Relaxed structures: Cu3Ag on amorphous ZrO2

The learned potential PET-MAD made the oxide and the electrode by melting and quenching. DFT then relaxed the atoms toward forces of 0.1 eV/Å.

A periodic stack of oxide and electrode (Ag23Cu70O84Zr42), relaxed in r2SCAN:
219
Lattice="10.5 0 0 0 10.5 0 0 0 26.7462" pbc="T T T"
Zr 0.95 6.143 0.287
Zr 9.356 9.452 0.578
Zr 9.948 2.468 0.711
O 7.985 7.787 0.69
Zr 6.699 1.171 0.904
O 0.401 4.339 0.997
O 0.191 0.523 1.095
O 3.358 0.479 1.145
O 5.13 2.802 1.085
O 0.143 7.859 1.229
O 7.89 2.93 1.309
O 4.908 8.308 1.268
Zr 6.622 4.534 1.681
O 4.758 5.731 1.72
O 7.643 9.985 1.687
O 2.469 2.745 1.906
O 2.027 6.125 2.17
Zr 6.801 8.149 2.251
Zr 1.764 0.24 2.382
O 2.461 8.823 2.362
O 7.468 6.123 2.63
Zr 3.748 7.247 2.747
O 10.307 2.588 2.833
O 5.808 1.012 2.879
Zr 1.205 4.186 3.009
Zr 4.247 2.491 3.102
Zr 0.826 7.672 3.31
O 10.356 5.812 3.376
O 0.24 9.667 3.427
O 5.779 3.893 3.465
O 5.345 7.75 3.861
O 8.414 0.792 3.991
O 2.771 1.025 3.978
O 3.037 4.046 3.983
O 7.854 8.322 3.995
Zr 8.646 6.281 4.364
O 8.328 4.267 4.514
O 2.536 7.375 4.522
Zr 9.445 2.498 4.746
Zr 6.519 0.804 4.838
O 0.687 3.669 5.006
Zr 9.38 9.751 5.019
O 4.907 2.132 5.139
O 10.09 7.746 5.06
Zr 6.331 4.066 5.41
O 5.028 10 5.509
O 6.96 6.207 5.675
Zr 6.165 8.186 5.693
O 10.251 0.903 5.771
O 7.434 2.34 5.847
Zr 3.32 0.64 5.871
Zr 2.59 4.01 5.99
O 7.52 9.747 6.048
O 4.522 4.713 6.077
Zr 2.717 7.548 6.583
O 2.283 9.566 6.579
O 2.664 2.217 6.843
O 1.91 5.728 6.763
O 4.661 7.596 6.887
Ag 10.177 5.248 7.224
Cu 7.64 5.683 7.532
Cu 4.949 4.882 7.904
Ag 10.448 0.538 7.975
Ag 6.858 2.708 8.185
Ag 10.18 7.8 8.582
Cu 1.81 9.448 8.619
Ag 7.988 9.741 8.65
Cu 0.448 3.021 8.754
Cu 5.127 7.347 8.918
Cu 8.801 4.198 9.092
Cu 7.729 7.205 9.411
Cu 4.732 3.174 9.631
Cu 6.5 5.063 9.581
Cu 2.464 7.368 9.674
Cu 4.016 9.681 9.717
Ag 0.599 5.415 9.835
Ag 8.873 1.6 9.911
Cu 5.862 0.947 10.075
Cu 4.097 5.525 10.103
Cu 1.207 1.209 10.304
Cu 2.34 3.559 10.313
Cu 6.269 9.019 10.409
Cu 10.157 9.745 10.36
Cu 6.956 3.074 10.794
Cu 3.56 1.504 10.969
Cu 1.975 9.341 11.034
Cu 10.399 3.277 11.173
Cu 6.161 6.688 11.259
Ag 8.533 5.357 11.415
Cu 0.404 7.413 11.356
Cu 4.059 7.905 11.474
Cu 8.457 8.176 11.546
Cu 2.42 5.818 11.744
Cu 4.17 3.918 11.91
Ag 7.834 0.211 12.047
Cu 4.722 10.293 12.005
Cu 10.341 1.161 12.44
Cu 5.692 1.99 12.553
Cu 8.419 2.761 12.715
Cu 0.292 5.079 12.721
Ag 2.005 2.69 12.79
Cu 6.359 4.404 12.776
Cu 6.317 8.665 12.759
Cu 10.469 9.28 12.8
Cu 2.224 10.494 12.992
Cu 4.554 6.183 13.17
Cu 2.068 7.808 13.237
Cu 7.166 6.652 13.435
Cu 9.582 7.041 13.377
Cu 4.207 8.877 13.835
Cu 8.486 4.747 14.059
Cu 6.319 0.14 14.244
Cu 4.056 0.946 14.175
Cu 4.457 3.432 14.281
Cu 8.402 9.114 14.31
Cu 10.319 3.099 14.366
Ag 2.347 5.098 14.364
Cu 8.574 1.129 14.623
Cu 6.795 2.792 14.712
Ag 0.505 0.48 14.874
Cu 10.434 5.558 15.155
Cu 6.26 8.111 15.163
Ag 0.272 8.173 15.342
Cu 2.472 9.478 15.348
Ag 6.072 5.315 15.355
Ag 2.341 2.373 15.54
Cu 8.371 6.883 15.565
Ag 3.816 7.107 15.721
Cu 4.74 9.857 16.074
Cu 4.971 1.853 16.25
Cu 8.567 4.205 16.431
Cu 3.835 4.345 16.519
Cu 7.082 9.973 16.472
Cu 9.846 2.143 16.659
Cu 0.778 4.061 16.743
Cu 7.471 1.755 16.801
Cu 9.379 10.287 16.752
Cu 2.949 0.469 17.264
Ag 6.152 3.807 17.614
Cu 7.171 6.259 17.593
Ag 2.118 6.084 17.71
Ag 9.845 6.197 17.651
Cu 5.868 8.237 17.665
Ag 0.677 8.765 17.995
Cu 4.738 6.106 18.12
Cu 5.375 0.221 18.245
Cu 0.731 0.819 18.174
Ag 3.402 8.58 18.186
Ag 2.52 2.857 18.267
Ag 8.389 8.582 18.431
Cu 8.856 1.046 18.784
Cu 10.374 3.14 18.787
O 6.521 3.414 19.801
O 4.529 5.568 20.107
O 5.441 0.443 20.197
O 3.381 2.367 20.445
O 8.317 5.555 20.372
Zr 6.494 6.57 20.469
O 8.177 1.479 20.593
O 0.979 7.551 20.645
O 7.084 8.453 20.619
O 10.204 3.652 20.741
O 1.79 5.113 20.653
Zr 10.355 5.872 20.699
Zr 4.897 3.665 20.889
Zr 0.73 9.591 20.95
Zr 3.035 6.842 20.995
Zr 8.101 3.487 21.058
O 2.875 9.109 21.108
Zr 7.108 10.399 21.248
Zr 3.701 0.404 21.267
O 1.385 0.967 21.292
Zr 1.67 3.135 21.497
O 9.29 9.576 21.499
O 4.983 7.324 21.792
O 6.399 4.877 21.965
O 3.418 4.149 22.304
O 5.689 2.514 22.542
O 10.014 6.021 22.615
O 5.357 10.146 22.675
O 2.684 6.717 22.986
O 3.184 1.204 23.093
O 8.542 3.331 23.092
O 0.787 9.057 23.142
O 7.72 0.358 23.309
O 1.133 3.63 23.446
Zr 5.441 8.177 23.514
Zr 9.206 9.419 23.514
O 7.508 8.13 23.664
Zr 6.157 4.242 23.908
Zr 2.842 4.79 24.104
O 10.158 0.692 24.178
Zr 5.099 1.275 24.173
Zr 9.828 4.881 24.253
O 7.767 5.422 24.312
O 4.782 5.754 24.352
Zr 1.952 7.994 24.417
O 3.767 8.954 24.382
Zr 8.511 1.869 24.533
Zr 1.657 0.873 24.558
O 4.223 3.233 24.744
O 1.236 6.013 24.913
O 6.617 2.47 25.043
O 3.567 0.975 25.512
O 9.33 8.708 25.46
O 9.528 3.277 25.581
Zr 7.806 7.058 25.561
O 5.763 7.762 25.573
O 1.733 9.712 25.674
O 1.39 2.204 26.048
O 9.587 6.041 25.979
O 5.717 0.129 26.181
O 3.025 4.775 26.347
O 2.869 7.478 26.387
O 8.546 0.928 26.501
Zr 4.626 6.269 26.49
Zr 3.865 9.556 26.537
O 6.525 5.402 26.592
Zr 3.276 2.678 26.725

A periodic stack of oxide and electrode (Ag23Cu70O84Zr42), relaxed in r2SCAN:
219
Lattice="10.5 0 0 0 10.5 0 0 0 26.7224" pbc="T T T"
Zr 6.647 5.528 0.124
O 5.552 9.678 0.209
Zr 6.884 0.873 0.419
Zr 1.663 2.908 0.404
O 2.663 1.063 0.587
Zr 9.091 3.193 0.621
O 0.297 4.526 0.974
O 2.622 6.318 1.182
O 10.308 7.12 1.302
Zr 8.739 8.66 1.288
O 8.273 5.011 1.525
O 10.435 2.03 1.644
Zr 1.726 8.315 1.608
O 7.438 2.609 1.65
O 5.535 4.974 1.86
O 0.066 9.548 1.941
O 5.411 1.061 2
O 2.988 3.186 2.138
O 8.056 0.007 2.162
O 3.159 9.602 2.345
Zr 3.488 1.216 2.534
O 7.676 7.612 2.549
Zr 3.518 5.124 2.617
Zr 10.19 5.576 2.729
Zr 10.077 0.679 3.091
Zr 7.038 4.186 3.077
O 1.89 7.716 3.521
O 1.563 1.092 3.553
O 1.429 4.923 3.622
O 5.643 9.397 3.608
O 4.296 6.725 3.682
Zr 6.679 0.718 3.75
O 5.87 2.795 3.899
O 8.544 1.761 3.994
O 8.951 4.509 3.95
Zr 3.78 8.731 4.163
O 9.951 6.912 4.328
Zr 6.855 7.927 4.345
O 3.924 0.776 4.565
O 3.801 4.253 4.588
O 6.698 5.708 4.623
O 7.88 9.668 4.758
O 10.386 10.437 5.152
Zr 1.858 0.758 5.508
Zr 1.748 4.127 5.493
Zr 1.152 7.333 5.472
O 0.373 2.563 5.599
O 2.381 9.207 5.583
Zr 4.895 2.57 5.705
Zr 8.772 5.658 5.731
Zr 4.707 5.873 5.678
O 5.147 7.89 5.686
O 6.555 1.38 5.802
Zr 8.864 2.148 5.942
O 2.687 6.098 6.045
O 7.965 7.5 6.114
O 2.848 2.467 6.242
O 0.259 5.362 6.224
Zr 9.034 9.364 6.403
O 8.204 3.901 6.531
O 5.282 4.229 6.763
O 0.038 8.138 6.927
O 8.853 0.682 7.297
Ag 5.993 7.982 7.909
Ag 6.128 0.376 8.639
Ag 1.367 0.454 8.643
Cu 5.493 5.104 8.564
Ag 10.398 4.624 8.748
Cu 9.923 7.285 8.703
Cu 9.631 1.739 8.803
Ag 7.718 3.738 8.816
Cu 3.841 6.824 8.926
Ag 3.693 9.502 9.041
Ag 3.747 1.876 9.068
Ag 8.171 9.116 9.437
Cu 7.525 6.49 9.499
Cu 1.385 2.714 9.826
Cu 1.546 6.37 9.783
Cu 3.286 4.588 9.885
Ag 1.064 8.848 10.276
Cu 7.668 1.688 10.443
Cu 5.505 3.332 10.373
Cu 5.785 8.445 10.391
Cu 9.892 0.326 10.767
Cu 9.64 3.076 10.753
Cu 9.617 6.104 10.827
Cu 5.298 5.916 10.861
Cu 5.307 1.002 11.105
Cu 1.076 4.582 11.297
Ag 3.367 7.724 11.272
Ag 7.516 4.601 11.388
Cu 3.373 2.854 11.579
Ag 2.782 0.211 11.664
Cu 9.495 8.414 11.68
Cu 7.279 7.226 11.979
Ag 7.511 10.067 11.986
Cu 3.117 5.36 12.328
Cu 1.034 6.967 12.272
Ag 1.006 2.287 12.543
Cu 6.818 2.341 12.639
Cu 9.07 1.532 12.683
Ag 5.019 9.391 12.749
Cu 5.168 4.136 12.768
Cu 0.493 10.031 12.864
Cu 9.5 4.034 12.97
Cu 9.332 6.512 13.244
Cu 4.993 6.648 13.255
Cu 4.615 1.472 13.422
Cu 1.094 4.942 13.692
Ag 2.628 8.502 13.863
Cu 3.141 3.436 14.028
Ag 7.205 5.252 14.048
Cu 9.119 8.997 14.023
Cu 6.721 8.169 14.199
Ag 2.239 0.835 14.538
Ag 7.122 0.408 14.681
Cu 9.998 0.826 14.766
Cu 8.494 2.771 14.794
Cu 6.02 2.955 14.846
Cu 0.554 7.103 14.849
Cu 2.817 5.999 14.892
Cu 0.622 2.996 15.103
Cu 4.893 5 15.315
Cu 9.749 4.977 15.307
Cu 4.6 9.94 15.282
Cu 0.7 9.417 15.475
Cu 4.668 7.486 15.566
Ag 8.445 7.149 15.748
Cu 4.219 1.817 15.888
Cu 2.699 3.815 16.331
Cu 8.926 9.723 16.373
Cu 2.338 7.903 16.483
Cu 6.5 8.947 16.524
Ag 7.616 4.34 16.701
Cu 1.147 5.705 16.838
Cu 9.278 1.574 16.934
Cu 6.742 1.899 16.878
Cu 2.763 10.309 16.917
Cu 1.344 1.826 17.076
Cu 10.314 3.705 17.377
Cu 0.066 7.886 17.366
Cu 5.125 0.182 17.569
Cu 3.449 5.995 17.561
Ag 6.141 6.502 17.614
Ag 5.037 3.929 17.731
Cu 4.302 8.397 17.797
Cu 0.511 10.188 17.787
Cu 9.333 5.885 17.855
Cu 8.225 8.1 18.064
Cu 3.531 1.939 18.185
Cu 7.523 0.13 18.258
Cu 2.154 3.907 18.642
Cu 8.198 2.816 18.724
Cu 9.692 0.987 19.247
Cu 5.904 1.771 19.154
Cu 1.6 1.409 19.397
O 4.077 9.364 19.493
O 7.741 8.94 19.739
O 1.062 4.638 20.135
Zr 2.211 6.363 20.294
O 1.199 8.175 20.284
O 5.45 3.103 20.446
Zr 9.629 8.458 20.359
Zr 5.879 9.362 20.491
O 8.495 3.377 20.577
O 9.007 6.432 20.938
O 9.693 10.462 20.879
Zr 2.676 9.613 20.965
Zr 3.645 3.033 21.242
O 2.328 1.313 21.34
Zr 9.929 4.628 21.286
O 3.477 7.6 21.349
O 6.803 0.345 21.612
O 3.338 5.066 21.634
O 6.218 7.815 21.719
Zr 6.906 3.382 21.893
O 4.401 10.132 21.937
O 6.138 5.261 22.126
O 0.918 6.216 22.212
O 9.235 8.536 22.483
Zr 8.63 0.092 22.604
Zr 4.744 6.63 22.681
Zr 7.901 6.627 22.763
O 1.495 9.695 22.797
O 5.15 2.455 22.888
O 0.334 3.586 22.915
O 8.425 4.544 22.91
O 7.751 2.026 23.234
Zr 1.568 1.307 23.29
O 2.792 3.097 23.259
Zr 5.559 0.388 23.41
Zr 1.974 4.977 23.455
O 10.085 1.064 23.641
Zr 0.661 7.952 23.632
O 2.652 7.208 23.938
O 7.233 9.828 23.983
O 9.479 6.616 24.081
O 6.426 6.981 24.108
O 4.026 5.255 24.238
Zr 9.229 2.987 24.29
O 3.033 0.894 24.542
O 4.78 9.28 24.514
Zr 4.52 3.191 24.852
O 1.317 5.515 25.299
O 5.412 1.346 25.502
Zr 6.537 8.544 25.492
O 0.364 2.677 25.639
O 6.083 4.103 25.649
O 0.341 8.109 25.557
O 8.84 4.532 25.703
Zr 3.238 6.556 25.874
O 8.265 1.946 25.976
Zr 10.021 6.226 26.051
Zr 3.796 10.256 26.097
O 3.186 3.791 26.192
O 5.186 6.86 26.408
O 7.975 7.151 26.502
O 2.81 8.517 26.52
O 7.999 9.723 26.465

A periodic stack of oxide and electrode (Ag23Cu70O84Zr42), relaxed in r2SCAN:
219
Lattice="10.5 0 0 0 10.5 0 0 0 26.6511" pbc="T T T"
Zr 7.473 9.708 -0.002
O 2.879 2.409 0.077
O 5.521 5.697 0.135
O 9.444 3.416 0.242
Zr 3.814 4.398 0.2
Zr 7.534 2.404 0.299
O 5.445 2.793 0.308
O 1.553 8.394 0.387
O 0.738 1.026 0.664
O 9.605 9.049 0.741
O 8.576 0.778 0.95
O 2.746 6.03 0.982
O 7.88 6.004 1.093
O 3.191 10.411 1.088
O 6.14 0.425 1.151
O 0.14 5.983 1.464
O 1.214 3.549 1.643
Zr 5.961 6.893 1.724
O 7.262 8.506 1.838
O 4.574 8.336 1.872
Zr 9.205 7.387 1.987
Zr 2.217 1.682 2.086
Zr 2.584 8.68 2.114
O 7.467 3.353 2.175
Zr 9.551 4.113 2.24
O 3.911 4.144 2.307
Zr 9.78 0.136 2.487
O 4.26 1.546 2.506
Zr 2.075 5.146 2.843
Zr 5.325 10.166 2.926
O 1.329 10.422 2.893
O 9.922 2.14 3.032
Zr 5.585 2.98 3.032
O 8.743 5.789 3.354
O 10.079 8.545 3.352
O 2.144 7.151 3.482
O 5.823 6.293 3.562
O 3.556 9.726 3.788
O 6.332 1.204 3.878
O 0.276 4.485 3.936
O 2.126 2.217 4.129
O 8.667 10.385 4.163
O 6.07 9.192 4.642
O 2.738 5.053 4.823
O 5.183 3.459 4.901
Zr 2.261 0.169 5.05
Zr 0.052 2.61 5.059
Zr 9.078 5.607 5.289
Zr 6.148 7.212 5.297
O 8.245 7.581 5.327
O 0.292 0.609 5.443
Zr 9.893 8.93 5.416
Zr 7.2 0.169 5.503
Zr 2.295 6.933 5.573
O 8.866 3.556 5.683
O 1.539 8.862 5.689
Zr 3.139 3.222 5.882
O 0.164 6.737 5.876
O 7.023 5.459 6.045
O 4.23 7.29 5.995
O 3.321 1.212 6.317
O 1.259 3.317 6.48
O 6.709 1.733 6.663
Zr 6.249 3.695 6.695
O 8.645 9.865 6.719
O 4.377 3.886 7.342
Cu 4.546 7.562 7.929
Ag 7.158 8.646 8.045
Ag 9.005 3.292 8.185
Ag 10.169 6.108 8.231
Ag 2.021 0.264 8.596
Cu 7.033 1.436 8.581
Cu 7.2 6.008 8.578
Cu 2.44 6.433 8.827
Ag 9.607 0.004 8.938
Cu 0.855 8.336 8.932
Ag 4.984 10.246 8.909
Ag 3.5 2.824 9.345
Cu 4.819 5.432 9.303
Ag 0.877 3.887 9.514
Cu 6.765 3.716 9.602
Cu 5.756 7.792 9.964
Cu 8.913 4.878 10.185
Ag 3.208 8.57 10.166
Ag 8.831 7.642 10.279
Cu 8.383 1.976 10.488
Cu 0.646 1.382 10.551
Cu 5.594 1.671 10.593
Cu 0.661 6.445 10.671
Ag 7.379 9.999 10.659
Cu 2.767 5.1 10.844
Cu 3.149 0.781 10.888
Cu 6.752 5.738 10.966
Cu 4.981 3.887 11.348
Ag 0.609 9.331 11.318
Cu 4.545 6.394 11.615
Cu 2.302 2.909 11.755
Cu 5.098 10.017 11.796
Ag 10.057 3.236 12.039
Cu 7.324 3.627 12.049
Cu 6.761 7.828 12.171
Cu 9.207 0.506 12.331
Cu 2.328 7.402 12.279
Ag 8.859 5.829 12.62
Cu 6.692 1.287 12.665
Cu 2.844 9.844 12.805
Cu 9.094 8.527 12.852
Cu 1.019 1.122 13.007
Cu 4.173 1.763 12.954
Ag 1.202 5.229 12.991
Cu 4.51 8.157 13.139
Cu 3.702 4.554 13.193
Ag 5.992 5.764 13.726
Cu 7.068 9.636 13.686
Cu 8.459 2.348 13.881
Cu 5.848 3.212 14.037
Ag 0.761 9.092 14.16
Cu 2.254 2.959 14.279
Cu 4.813 10.299 14.354
Cu 3.096 6.64 14.471
Cu 10.381 3.645 14.625
Cu 7.86 7.405 14.62
Cu 9.082 0.075 14.799
Cu 2.545 0.647 14.833
Cu 10.21 6.4 14.754
Cu 6.721 1.148 15.154
Ag 8.127 4.765 15.392
Cu 0.425 1.458 15.547
Ag 5.465 7.934 15.451
Cu 3.067 8.942 15.531
Cu 4.104 4.359 15.56
Cu 1.675 5.005 15.64
Cu 4.432 1.847 15.674
Cu 9.535 8.392 16.033
Cu 8.634 2.281 16.249
Cu 1.328 7.385 16.226
Cu 7.356 9.522 16.165
Cu 6.231 3.243 16.521
Cu 5.95 5.69 16.517
Cu 2.43 2.814 16.748
Cu 3.557 6.428 16.83
Cu 0.868 9.77 16.781
Cu 0.052 3.482 17.006
Cu 5.065 10.069 17.042
Cu 2.839 0.516 17.226
Cu 7.624 7.288 17.257
Cu 9.209 0.174 17.409
Ag 9.817 5.939 17.402
Cu 6.936 1.14 17.58
Cu 4.527 4.428 17.987
Cu 0.729 1.425 18.096
Cu 4.644 1.893 18.079
Cu 5.307 7.676 18.063
Ag 2.876 8.546 18.099
Cu 7.366 4.652 18.209
Ag 1.831 4.76 18.241
Cu 9.542 8.477 18.401
Cu 7.131 9.378 18.515
Ag 8.991 2.407 18.908
O 1.739 6.541 19.574
O 4.145 4.755 19.936
O 4.897 1.632 20.024
O 2.632 9.854 20.025
O 7.096 4.15 20.144
Zr 4.694 10.079 20.175
O 10.238 8.574 20.285
O 6.746 9.835 20.393
Zr 3.529 6.625 20.507
Zr 0.866 10.354 20.639
Zr 5.235 3.388 20.867
O 9.808 4.918 20.934
Zr 0.466 6.682 21.08
O 4.782 8.106 21.069
Zr 8.254 8.813 21.141
O 7.161 6.878 21.168
O 1.509 1.76 21.366
Zr 7.934 5.09 21.701
Zr 0.425 3.355 21.85
O 2.1 7.561 21.911
O 9.281 10.437 22.002
O 1.552 5.033 22.061
O 4.223 0.099 22.263
O 4.247 5.855 22.397
O 9.436 7.295 22.383
O 6.403 4.021 22.541
O 1.524 10.066 22.533
O 3.995 3.01 22.551
Zr 5.737 7.184 22.72
O 9.234 2.934 22.785
O 6.737 1.351 22.912
Zr 2.696 1.234 23.124
O 7.144 8.893 23.053
Zr 8.709 1.087 23.557
O 1.6 2.969 23.742
Zr 2.857 4.739 23.659
O 7.351 6.19 23.733
Zr 2.426 8.517 23.68
O 4.5 8.408 23.761
Zr 5.632 10.228 23.751
Zr 5.811 2.921 24.106
Zr 8.947 7.819 24.271
O 4.453 1.372 24.541
O 2.482 6.618 24.549
O 0.527 8.234 24.696
O 10.352 1.384 24.916
O 4.429 4.276 24.858
O 8.979 9.794 24.93
O 2.297 10.344 24.853
O 7.227 1.135 25.302
O 7.298 3.756 25.277
O 9.589 6.214 25.452
O 1.815 4.571 25.707
O 5.522 9.767 25.719
Zr 7.484 5.691 25.813
O 7.437 7.813 25.754
Zr 0.413 10.028 25.88
Zr 0.78 2.788 26.117
Zr 1.123 6.556 26.178
Zr 4.48 0.893 26.616

A periodic stack of oxide and electrode (Ag23Cu70O84Zr42), relaxed in r2SCAN:
219
Lattice="10.5 0 0 0 10.5 0 0 0 26.6968" pbc="T T T"
O 5.914 3.415 0.026
Zr 3.448 9.124 0.038
O 8.482 2.702 0.137
Zr 7.531 4.902 0.109
Zr 7.061 8.276 0.057
O 7.921 10.115 0.185
Zr 6.667 1.437 0.301
Zr 4.049 5.545 0.427
O 2.05 5.682 0.591
O 10.261 0.907 0.935
O 8.145 6.859 1.119
O 0.444 3.387 1.16
O 3.73 7.53 1.296
O 10.383 8.663 1.304
O 2.464 10.291 1.272
O 5.156 1.005 1.677
O 3.319 3.736 1.667
O 0.081 6.112 1.917
O 6.013 8.673 1.905
O 7.932 4.234 2.046
O 5.375 5.666 2.066
O 7.572 1.389 2.207
Zr 9.241 2.558 2.159
Zr 1.528 4.688 2.385
Zr 0.849 10.313 2.421
Zr 3.827 2.057 2.767
Zr 9.42 7.45 2.913
Zr 4.697 7.463 3.103
Zr 6.592 10.299 3.09
O 8.425 9.271 3.24
Zr 6.613 4.775 3.446
O 10.059 1.145 3.517
O 2.13 1.15 3.484
O 10.297 3.753 3.603
O 2.803 6.129 3.598
O 5.165 3.307 3.796
O 7.942 6.338 3.99
O 0.444 8.901 3.956
O 2.434 3.562 4.244
O 4.964 0.747 4.29
O 3.412 8.57 4.301
O 5.975 8.684 4.423
O 0.026 6.421 4.612
O 5.378 6.044 4.727
Zr 0.803 2.317 4.818
O 7.552 0.695 4.855
O 7.602 3.611 4.877
Zr 1.829 7.411 4.975
Zr 9.24 10.145 5.002
Zr 3.761 4.747 5.263
Zr 9.321 4.862 5.327
Zr 6.069 2.165 5.473
Zr 7.023 7.303 5.822
Zr 4.676 9.615 5.82
O 0.171 0.744 5.929
O 8.55 8.573 6.023
O 0.017 3.603 6.199
O 2.606 6.002 6.301
O 4.791 3.469 6.37
O 8.113 5.82 6.627
O 5.639 0.647 6.806
O 5.6 8.205 6.899
Ag 2.312 9.231 7.422
Cu 0.497 0.628 7.793
Cu 7.069 0.666 8.203
Ag 2.573 2.554 8.183
Ag 9.572 8.489 8.15
Cu 2.595 5.495 8.353
Ag 9.275 2.737 8.718
Ag 9.03 5.681 8.717
Ag 4.998 8.982 9.058
Ag 6.655 3.698 9.181
Ag 4.802 1.304 9.398
Ag 5.22 6.108 9.435
Cu 9.309 0.248 9.51
Cu 2.746 7.74 9.484
Cu 0.99 9.509 9.605
Cu 0.904 1.581 9.926
Cu 7.443 9.297 9.864
Cu 4.071 3.775 10.049
Cu 0.672 6.362 10.021
Cu 1.551 4.018 10.097
Cu 7.266 1.433 10.447
Cu 9.618 8.33 10.715
Cu 7.572 5.816 10.775
Cu 3.139 9.838 10.762
Cu 9.731 4.417 10.911
Cu 3.022 5.823 10.851
Cu 2.994 1.798 11.183
Cu 9.391 1.986 11.366
Cu 4.6 7.796 11.411
Cu 1.563 7.941 11.655
Ag 5.664 10.202 11.732
Cu 5.344 2.378 11.799
Cu 7.398 3.668 11.751
Cu 8.514 10.263 11.863
Ag 0.846 0.001 11.994
Cu 0.994 2.785 12.123
Cu 5.481 5.569 12.219
Ag 7.326 7.892 12.177
Cu 9.7 6.512 12.278
Cu 1.217 5.237 12.45
Ag 3.448 3.879 12.815
Cu 7.486 1.599 13.025
Cu 3.295 6.632 13.104
Cu 9.375 3.576 13.193
Cu 7.749 5.532 13.305
Cu 9.814 8.822 13.251
Ag 3.542 9.303 13.379
Ag 2.498 1.329 13.803
Cu 1.035 7.299 13.941
Cu 5.586 7.531 14.123
Ag 9.885 1.064 14.165
Ag 6.231 3.529 14.224
Ag 5.169 0.974 14.292
Ag 7.424 9.728 14.309
Cu 1.067 3.32 14.502
Cu 10.263 5.32 14.545
Cu 4.616 5.414 14.731
Cu 1.22 9.584 14.728
Cu 8.921 7.194 14.778
Cu 2.235 5.431 14.987
Cu 3.089 7.731 15.365
Cu 3.419 3.303 15.493
Cu 7.509 1.597 15.619
Cu 9.334 3.308 15.619
Cu 6.952 5.616 15.604
Cu 9.54 9.312 15.823
Cu 5.275 9.324 15.961
Cu 3.183 10.408 15.973
Cu 7.207 7.887 16.208
Cu 1.66 1.702 16.332
Cu 0.812 7.17 16.375
Cu 5.055 6.934 16.561
Cu 0.928 4.366 16.738
Cu 9.121 5.423 16.725
Ag 9.779 1.161 16.996
Cu 7.349 3.648 16.985
Cu 5.089 4.523 17.046
Ag 5.194 1.731 17.055
Cu 7.43 10.139 17.06
Cu 1.091 9.676 17.166
Cu 9.247 7.62 17.503
Cu 3.284 8.619 17.613
Ag 2.858 5.997 17.8
Ag 2.972 3.233 18.085
Cu 7.059 5.965 18.063
Cu 9.63 3.465 18.202
Cu 2.928 0.524 18.31
Cu 7.612 1.66 18.274
Cu 5.276 9.906 18.407
Cu 0.217 5.853 18.507
Cu 7.248 8.355 18.606
Cu 9.317 9.742 18.567
Cu 5.026 7.339 18.801
O 0.118 2.574 19.944
O 7.285 5.289 20.04
O 0.16 9.54 19.998
O 7.218 1.851 20.175
O 2.642 0.709 20.305
O 5.35 10.23 20.405
O 10.367 6.158 20.47
Zr 7.343 10.324 20.62
O 4.696 3.751 20.691
O 2.485 7.449 20.719
O 5.02 7.511 20.726
Zr 0.538 0.85 20.861
Zr 6.747 3.562 20.97
Zr 0.124 4.273 21.06
Zr 3.8 5.788 21.091
Zr 6.987 6.889 21.11
Zr 0.561 7.965 21.132
Zr 3.749 9.282 21.262
Zr 3.401 2.315 21.414
O 2.242 4.333 21.43
O 8.262 8.512 21.43
O 9.177 0.714 21.726
O 8.695 3.846 21.91
O 5.583 5.714 22.342
O 1.885 9.353 22.283
O 1.506 1.861 22.404
O 4.022 0.678 22.622
O 6.447 2.705 22.807
O 6.907 10.294 22.769
O 0.296 4.784 23.041
O 3.175 6.361 23.035
O 8.022 6.518 22.985
O 0.004 7.963 23.107
O 4.505 8.565 23.074
Zr 8.183 1.478 23.348
O 3.633 3.163 23.315
Zr 8.503 8.576 23.531
Zr 2.171 4.699 23.818
Zr 8.868 4.856 23.789
Zr 2.097 8.085 24.027
Zr 2.481 1.354 24.246
Zr 5.18 6.726 24.207
Zr 5.281 10.248 24.181
O 9.349 2.795 24.324
O 9.057 10.352 24.377
Zr 5.396 3.196 24.577
O 6.62 8.322 24.555
O 7.074 4.538 24.73
O 3.074 9.893 24.774
O 6.736 1.348 24.919
O 1.32 6.255 24.878
O 1.711 3.187 25.13
O 4.194 4.901 25.091
O 4.297 1.558 25.202
O 0.784 0.804 25.301
O 3.697 7.446 25.396
O 9.083 8.005 25.598
O 9.422 5.19 25.854
O 1.224 8.561 25.885
Zr 10.493 2.547 26.039
O 5.323 9.732 26.227
Zr 9.974 9.856 26.203
O 6.013 6.401 26.251
Zr 0.244 6.744 26.598
